Relaxed structures: Pm-3m YMg(110) on P63/mmc Mg(0001)

5 cells of YMg(110) on 12 of Mg(0001), with [1-12] along [11-20]; the film is strained by +1.2% and −0.9% in the plane and −0.1% along its normal. The learned potential PET-MAD placed the film on the substrate, for up to three pairs of terminations. DFT then relaxed up to 6 Å on each side of the interface, with the rest of the substrate held and the rest of the film rigid, and the same atoms of each slab alone.

The interface (85 Mg and 25 Y atoms), relaxed in r2SCAN+rVV10:
110
Lattice="-9.4253 0 0 3.1418 -10.8834 0 0 0 38.4" pbc="T T F"
Mg -4.713 -9.976 7.273
Mg -1.571 -9.976 7.273
Mg 1.571 -9.976 7.273
Mg -6.283 -7.255 7.273
Mg -3.142 -7.255 7.273
Mg 0 -7.255 7.273
Mg -7.854 -4.534 7.273
Mg -4.713 -4.534 7.273
Mg -1.571 -4.534 7.273
Mg -6.283 -1.814 7.273
Mg -3.142 -1.814 7.273
Mg 0 -1.814 7.273
Mg -6.282 -9.071 9.889
Mg -3.14 -9.071 9.889
Mg 0.001 -9.071 9.889
Mg -4.711 -6.35 9.889
Mg -1.57 -6.35 9.889
Mg 1.572 -6.35 9.889
Mg -6.282 -3.629 9.889
Mg -3.14 -3.629 9.889
Mg 0.001 -3.629 9.889
Mg -7.853 -0.908 9.889
Mg -4.711 -0.908 9.889
Mg -1.57 -0.908 9.889
Mg -4.713 -9.976 12.486
Mg -1.571 -9.976 12.486
Mg 1.571 -9.976 12.486
Mg -6.283 -7.256 12.486
Mg -3.142 -7.256 12.486
Mg 0 -7.256 12.486
Mg -7.854 -4.535 12.486
Mg -4.713 -4.535 12.486
Mg -1.571 -4.535 12.486
Mg -6.284 -1.814 12.486
Mg -3.142 -1.814 12.486
Mg 0 -1.814 12.486
Mg -0.032 -9.094 15.013
Mg -3.183 -9.045 15.048
Mg -4.659 -6.328 15.008
Mg -6.331 -3.663 15.04
Mg -3.132 -3.6 15.033
Mg -4.701 -0.967 15.017
Mg -6.291 -9.06 15.06
Mg 1.568 -6.361 15.062
Mg -1.559 -6.35 15.091
Mg -0.013 -3.619 15.1
Mg -7.828 -0.876 15.084
Mg -1.542 -0.887 15.088
Mg -1.753 -10.118 17.45
Mg -6.115 -7.142 17.514
Mg -4.765 -4.463 17.509
Mg 1.51 -9.867 17.64
Mg 0.031 -7.376 17.645
Mg -6.252 -1.917 17.592
Mg -8.021 -4.642 17.734
Mg -1.7 -4.582 17.68
Mg 0.105 -1.79 17.716
Mg -2.999 -1.744 17.731
Mg -4.821 -9.961 17.753
Mg -3.047 -7.302 17.773
Mg 2.327 -10.812 20.311
Mg -0.934 -6.389 20.283
Y -0.823 -9.663 20.4
Mg -4.035 -8.591 20.393
Y -7.231 -7.525 20.413
Mg -7.012 -4.158 20.425
Mg -4.168 -2.13 20.411
Y -3.982 -5.363 20.46
Y -0.881 -3.158 20.498
Y -7.196 -0.942 20.502
Y -2.439 -7.498 23.042
Y 0.694 -5.331 23.03
Y -2.457 -0.973 23.032
Mg -2.437 -10.75 23.067
Y -5.604 -9.686 23.053
Mg 0.689 -8.595 23.096
Mg -5.601 -6.428 23.058
Mg -2.463 -4.231 23.099
Y -5.588 -3.145 23.109
Mg -8.731 -2.072 23.105
Mg 2.26 -10.767 25.717
Y -0.881 -9.679 25.717
Mg -4.023 -8.591 25.717
Y -7.165 -7.502 25.717
Mg -0.881 -6.414 25.717
Y -4.023 -5.325 25.717
Mg -7.165 -4.237 25.717
Y -0.881 -3.149 25.717
Mg -4.023 -2.06 25.717
Y -7.165 -0.972 25.717
Mg -2.45 -10.772 28.34
Mg 0.692 -8.595 28.34
Mg -5.592 -6.419 28.34
Mg -2.45 -4.242 28.34
Mg -8.733 -2.066 28.34
Y -5.594 -9.685 28.429
Y -2.452 -7.509 28.429
Y 0.689 -5.332 28.429
Y -5.594 -3.155 28.429
Y -2.452 -0.979 28.429
Y -0.874 -9.696 30.932
Y -7.157 -7.519 30.932
Y -4.016 -5.342 30.932
Y -0.874 -3.166 30.932
Y -7.157 -0.989 30.932
Mg 2.272 -10.784 31.09
Mg -4.012 -8.607 31.09
Mg -0.87 -6.43 31.09
Mg -7.154 -4.253 31.09
Mg -4.012 -2.077 31.09

The strained slab of Pm-3m YMg(110) alone (25 Mg and 25 Y atoms), relaxed in r2SCAN+rVV10:
50
Lattice="-9.4253 0 0 3.1418 -10.8834 0 0 0 24" pbc="T T F"
Mg 2.256 -10.773 6.594
Mg -4.027 -8.596 6.594
Mg -0.886 -6.42 6.594
Mg -7.169 -4.243 6.594
Mg -4.027 -2.066 6.594
Y -0.885 -9.684 6.813
Y -7.169 -7.507 6.813
Y -4.027 -5.331 6.813
Y -0.885 -3.154 6.813
Y -7.169 -0.977 6.813
Y -5.601 -9.68 9.273
Y -2.459 -7.503 9.273
Y 0.683 -5.327 9.273
Y -5.601 -3.15 9.273
Y -2.459 -0.973 9.273
Mg -2.46 -10.768 9.385
Mg 0.682 -8.592 9.385
Mg -5.601 -6.415 9.385
Mg -2.46 -4.238 9.385
Mg -8.743 -2.061 9.385
Mg 2.251 -10.764 12.002
Y -0.89 -9.676 12.002
Mg -4.032 -8.588 12.002
Y -7.174 -7.499 12.002
Mg -0.89 -6.411 12.002
Y -4.032 -5.323 12.002
Mg -7.174 -4.234 12.002
Y -0.89 -3.146 12.002
Mg -4.032 -2.058 12.002
Y -7.174 -0.969 12.002
Mg -2.459 -10.769 14.624
Mg 0.683 -8.593 14.624
Mg -5.601 -6.416 14.624
Mg -2.459 -4.239 14.624
Mg -8.742 -2.063 14.624
Y -5.603 -9.682 14.714
Y -2.461 -7.506 14.714
Y 0.68 -5.329 14.714
Y -5.603 -3.152 14.714
Y -2.461 -0.976 14.714
Y -0.883 -9.693 17.216
Y -7.167 -7.516 17.216
Y -4.025 -5.339 17.216
Y -0.883 -3.163 17.216
Y -7.167 -0.986 17.216
Mg 2.263 -10.781 17.375
Mg -4.021 -8.604 17.375
Mg -0.879 -6.427 17.375
Mg -7.163 -4.251 17.375
Mg -4.021 -2.074 17.375
